Relaxed structures from a DFT study of Si on Ga's site next to interstitial O in InGaZnO4 (P2/m); Ga and Zn ordered in rows

They can include metastable forms, forms that only their symmetry keeps from distorting, and reference structures, such as a clean host or a free molecule. Many lattices were held, and may come from another functional. Learned potentials proposed many of the starting structures, and made any amorphous part.

A supercell with the defect (11 Ga, 12 In, 49 O, 1 Si and 12 Zn atoms, charge -1), relaxed in r2SCAN:
85
Lattice="1.6403 4.7527 -8.5799 1.5974 -6.6892 -8.6074 -9.9304 5.6838 -0.0275" pbc="T T T"
Ga -1.745 0.931 -17.111
O -0.159 -0.16 -16.815
O -4.97 2.797 -16.842
O -1.77 1.276 -15.096
O -6.643 3.742 -14.904
Zn -0.236 -0.001 -14.657
Ga -3.2 0.101 -14.671
Ga -4.979 2.842 -14.669
O -6.701 5.664 -12.774
O 1.601 -2.875 -12.673
O -3.432 -0.05 -12.745
O -0.014 -0.005 -12.675
O -4.992 2.85 -12.729
O -1.715 2.888 -12.53
In -0.056 -1.932 -11.679
In -5.044 0.919 -11.669
In -1.709 0.909 -11.655
In 1.618 0.926 -11.612
In -6.68 3.758 -11.65
In -3.338 3.784 -11.303
O -1.699 -1.023 -10.665
O -0.11 -3.824 -10.63
O -3.381 1.724 -10.617
O -5.14 4.761 -10.585
O -6.654 7.572 -10.619
O -5.093 -0.984 -10.536
O 1.562 -0.986 -10.525
O -6.704 1.843 -10.537
O -0.024 1.852 -10.498
O -1.503 4.828 -10.5
O -3.26 3.786 -8.925
Zn -1.716 -0.958 -8.65
Zn -0.115 -3.878 -8.641
O -3.424 -1.909 -8.599
Ga -5.042 -0.968 -8.576
Ga 1.573 -1.007 -8.587
Ga -6.726 1.828 -8.569
Zn -3.362 1.879 -8.593
Zn -6.581 7.543 -8.624
Ga 0.005 1.854 -8.55
Zn -5 4.618 -8.543
Ga -1.667 4.638 -8.545
O -5.082 0.915 -8.389
O -6.797 3.695 -8.447
O 0.009 3.735 -8.401
O -8.302 6.552 -8.404
O -8.338 0.887 -8.324
O -1.635 0.968 -8.256
O -0.039 -1.918 -8.245
O -4.911 6.579 -8.139
O -4.86 3.74 -6.644
O -1.807 4.024 -6.609
O -5.061 -0.915 -6.462
O 0.047 1.788 -6.451
O -6.789 1.74 -6.438
O -8.334 4.645 -6.422
O -0.056 -3.834 -6.326
O -1.625 -0.893 -6.305
O -3.229 1.979 -6.25
O -6.511 7.637 -6.278
Ga -0.042 -1.936 -6.127
Ga -8.386 0.864 -6.131
Ga -1.621 1.004 -6.12
Zn -8.191 6.583 -6.057
Zn -4.987 1.045 -6.022
Zn -6.675 3.671 -6.043
Zn 0.027 3.708 -6.041
Zn -3.371 -1.679 -5.889
Si -3.357 3.841 -5.948
O -3.451 5.533 -5.912
O -0.019 -1.934 -4.178
O -1.616 0.951 -4.18
O -3.338 3.691 -4.236
O -6.572 3.79 -4.063
O -8.271 6.648 -4.09
O -4.971 0.88 -4.014
In -6.639 1.856 -3.061
In -3.311 1.856 -3.07
In -8.277 4.725 -3.089
In -1.636 -0.969 -3.032
In -0.01 1.899 -3.017
In -4.999 4.749 -2.937
O 0.012 -0.027 -2.037
O -4.956 2.803 -1.885
Zn -9.889 5.65 -0.088

A supercell with the defect (11 Ga, 12 In, 49 O, 1 Si and 12 Zn atoms, charge -1), relaxed in HSE06:
85
Lattice="1.6403 4.7527 -8.5799 1.5974 -6.6892 -8.6074 -9.9304 5.6838 -0.0275" pbc="T T T"
Ga -1.748 0.93 -17.116
O -4.967 2.803 -16.852
O -0.161 -0.158 -16.819
O -1.77 1.271 -15.094
O -6.642 3.746 -14.9
Zn -0.247 -0.01 -14.655
Ga -3.2 0.118 -14.666
Ga -4.979 2.847 -14.658
O -6.701 5.66 -12.764
O 1.602 -2.874 -12.658
O -3.429 -0.038 -12.74
O -0.021 -0.008 -12.669
O -5.004 2.846 -12.725
O -1.711 2.89 -12.522
In -0.054 -1.931 -11.675
In -5.042 0.921 -11.667
In -1.71 0.913 -11.65
In 1.616 0.926 -11.622
In -6.678 3.757 -11.645
In -3.333 3.789 -11.306
O -1.705 -1.025 -10.681
O -0.11 -3.822 -10.641
O -3.382 1.737 -10.628
O -5.131 4.756 -10.594
O -6.657 7.568 -10.631
O -5.083 -0.987 -10.545
O 1.565 -0.983 -10.532
O -6.701 1.842 -10.544
O -0.02 1.85 -10.508
O -1.506 4.831 -10.508
O -3.25 3.789 -8.922
Zn -1.716 -0.962 -8.661
Zn -0.108 -3.875 -8.644
O -3.43 -1.913 -8.586
Ga -5.044 -0.973 -8.585
Ga 1.574 -1.009 -8.596
Ga -6.726 1.824 -8.575
Ga -0.002 1.849 -8.56
Zn -3.36 1.878 -8.598
Ga -1.669 4.641 -8.55
Zn -6.59 7.547 -8.632
O -6.805 3.688 -8.455
Zn -4.996 4.619 -8.541
O -5.088 0.906 -8.397
O -0.003 3.726 -8.409
O -8.315 6.545 -8.409
O -8.331 0.889 -8.337
O -1.629 0.964 -8.267
O -0.032 -1.913 -8.25
O -4.912 6.59 -8.148
O -4.857 3.715 -6.647
O -1.808 4.055 -6.596
O -5.066 -0.92 -6.451
O -6.796 1.729 -6.436
O 0.04 1.785 -6.446
O -8.332 4.641 -6.413
O -0.044 -3.829 -6.317
O -1.613 -0.889 -6.292
O -6.509 7.645 -6.272
O -3.211 1.976 -6.246
Ga -0.035 -1.934 -6.119
Ga -8.383 0.863 -6.116
Ga -1.615 1.001 -6.107
Zn -4.985 1.044 -6.016
Zn -6.675 3.655 -6.033
Zn 0.023 3.702 -6.029
Zn -8.195 6.581 -6.046
Zn -3.367 -1.684 -5.887
Si -3.359 3.843 -5.95
O -3.483 5.53 -5.92
O -0.019 -1.933 -4.17
O -1.614 0.953 -4.169
O -3.338 3.693 -4.239
O -6.576 3.787 -4.052
O -8.269 6.646 -4.075
O -4.971 0.891 -4.001
In -6.637 1.856 -3.051
In -3.309 1.861 -3.071
In -8.277 4.725 -3.083
In -1.636 -0.967 -3.032
In -0.008 1.899 -3.014
In -4.999 4.752 -2.953
O 0.011 -0.028 -2.046
O -4.953 2.813 -1.891
Zn -9.895 5.649 -0.091

A supercell with the defect (11 Ga, 12 In, 49 O, 1 Si and 12 Zn atoms, charge -1), relaxed in PBEsol:
85
Lattice="1.6403 4.7527 -8.5799 1.5974 -6.6892 -8.6074 -9.9304 5.6838 -0.0275" pbc="T T T"
Ga -1.744 0.929 -17.114
O -0.151 -0.158 -16.811
O -4.971 2.797 -16.839
O -1.769 1.277 -15.1
O -6.644 3.741 -14.907
Zn -0.234 0.004 -14.66
Ga -3.2 0.1 -14.674
Ga -4.978 2.84 -14.667
O -6.698 5.664 -12.771
O 1.602 -2.875 -12.673
O -3.429 -0.052 -12.746
O -0.014 -0.005 -12.681
O -4.992 2.851 -12.728
O -1.715 2.889 -12.533
In -0.057 -1.931 -11.681
In -5.043 0.919 -11.673
In -1.709 0.908 -11.66
In 1.617 0.927 -11.613
In -6.68 3.757 -11.647
In -3.337 3.785 -11.304
O -1.697 -1.019 -10.661
O -0.109 -3.823 -10.628
O -3.381 1.726 -10.616
O -5.137 4.76 -10.58
O -6.655 7.572 -10.616
O -5.092 -0.982 -10.537
O 1.562 -0.985 -10.528
O -6.701 1.841 -10.539
O -0.027 1.851 -10.501
O -1.508 4.827 -10.499
O -3.262 3.785 -8.921
Zn -0.111 -3.875 -8.641
O -3.421 -1.909 -8.608
Ga -5.041 -0.969 -8.578
Zn -1.716 -0.955 -8.648
Ga 1.573 -1.008 -8.589
Ga -6.723 1.829 -8.569
Zn -3.363 1.88 -8.597
Ga 0.003 1.854 -8.553
Zn -6.583 7.545 -8.624
O -6.796 3.695 -8.455
Zn -5.002 4.622 -8.543
Ga -1.667 4.638 -8.542
O -5.078 0.915 -8.382
O 0.013 3.735 -8.404
O -8.302 6.552 -8.403
O -8.337 0.887 -8.321
O -1.64 0.969 -8.252
O -0.041 -1.917 -8.243
O -4.915 6.58 -8.143
O -4.873 3.745 -6.654
O -1.796 4.018 -6.612
O -5.057 -0.918 -6.461
O 0.049 1.787 -6.451
O -6.785 1.741 -6.437
O -8.329 4.645 -6.425
O -0.056 -3.833 -6.328
O -1.628 -0.893 -6.309
O -6.515 7.633 -6.281
O -3.237 1.98 -6.249
Ga -0.04 -1.934 -6.126
Ga -8.384 0.865 -6.128
Ga -1.622 1.005 -6.118
Zn -8.192 6.58 -6.057
Zn -4.99 1.036 -6.019
Zn -6.679 3.669 -6.032
Zn 0.031 3.705 -6.037
Si -3.359 3.834 -5.954
Zn -3.369 -1.681 -5.887
O -3.445 5.536 -5.922
O -0.018 -1.932 -4.177
O -1.619 0.95 -4.178
O -3.342 3.696 -4.23
O -6.574 3.791 -4.06
O -8.273 6.646 -4.092
O -4.972 0.88 -4.016
In -6.639 1.856 -3.058
In -3.311 1.857 -3.07
In -8.278 4.726 -3.086
In -1.637 -0.969 -3.029
In -0.01 1.899 -3.017
In -4.998 4.75 -2.931
O 0.012 -0.024 -2.032
O -4.956 2.801 -1.887
Zn -9.887 5.652 -0.085

A supercell with the defect (11 Ga, 12 In, 49 O, 1 Si and 12 Zn atoms, charge -1), relaxed in RPBE:
85
Lattice="1.6403 4.7527 -8.5799 1.5974 -6.6892 -8.6074 -9.9304 5.6838 -0.0275" pbc="T T T"
Ga -1.75 0.928 -17.112
O -0.159 -0.161 -16.818
O -4.967 2.79 -16.838
O -1.767 1.274 -15.089
O -6.637 3.744 -14.904
Zn -0.235 -0.038 -14.668
Ga -3.214 0.103 -14.667
Ga -4.972 2.847 -14.658
O -6.699 5.664 -12.773
O 1.606 -2.876 -12.676
O -3.44 -0.058 -12.739
O -0.014 -0.01 -12.691
O -4.978 2.86 -12.72
O -1.724 2.888 -12.533
In -0.061 -1.936 -11.691
In -5.046 0.922 -11.664
In -1.713 0.905 -11.666
In 1.617 0.924 -11.614
In -6.68 3.759 -11.644
In -3.341 3.781 -11.297
O -1.691 -1.02 -10.656
O -0.115 -3.823 -10.631
O -3.38 1.715 -10.601
O -5.145 4.772 -10.574
O -6.652 7.576 -10.625
O -5.103 -0.981 -10.532
O 1.554 -0.987 -10.53
O -6.703 1.846 -10.532
O -0.03 1.848 -10.505
O -1.496 4.829 -10.5
O -3.258 3.792 -8.928
Zn -0.123 -3.88 -8.647
O -3.424 -1.911 -8.612
Ga -5.044 -0.964 -8.576
Zn -1.718 -0.953 -8.644
Ga 1.565 -1.005 -8.594
Ga -6.729 1.837 -8.562
Zn -3.362 1.886 -8.575
Ga 0.007 1.856 -8.558
Zn -6.579 7.545 -8.637
O -6.798 3.707 -8.456
Zn -5.002 4.626 -8.538
Ga -1.662 4.639 -8.546
O -5.08 0.923 -8.38
O 0.016 3.738 -8.402
O -8.297 6.556 -8.414
O -8.342 0.889 -8.331
O -1.634 0.972 -8.257
O -0.043 -1.925 -8.25
O -4.921 6.577 -8.143
O -4.86 3.692 -6.664
O -1.797 4.044 -6.594
O -5.059 -0.903 -6.461
O -6.799 1.754 -6.429
O 0.061 1.79 -6.448
O -8.339 4.649 -6.422
O -0.069 -3.846 -6.327
O -1.626 -0.897 -6.313
O -6.518 7.64 -6.269
O -3.211 1.982 -6.239
Ga -0.046 -1.947 -6.13
Ga -8.392 0.866 -6.13
Ga -1.603 1.001 -6.115
Zn -8.181 6.581 -6.059
Zn -4.988 1.063 -6.029
Zn -6.675 3.698 -6.042
Zn 0.039 3.713 -6.04
Zn -3.373 -1.671 -5.889
Si -3.359 3.824 -5.95
O -3.48 5.518 -5.915
O -0.018 -1.938 -4.184
O -1.611 0.943 -4.178
O -3.347 3.689 -4.231
O -6.563 3.801 -4.071
O -8.276 6.653 -4.093
O -4.972 0.867 -4.027
In -6.636 1.858 -3.075
In -3.313 1.851 -3.078
In -8.277 4.726 -3.099
In -1.635 -0.975 -3.036
In -0.011 1.899 -3.008
In -4.998 4.749 -2.918
O 0.014 -0.031 -2.031
O -4.959 2.791 -1.887
Zn -9.878 5.651 -0.085
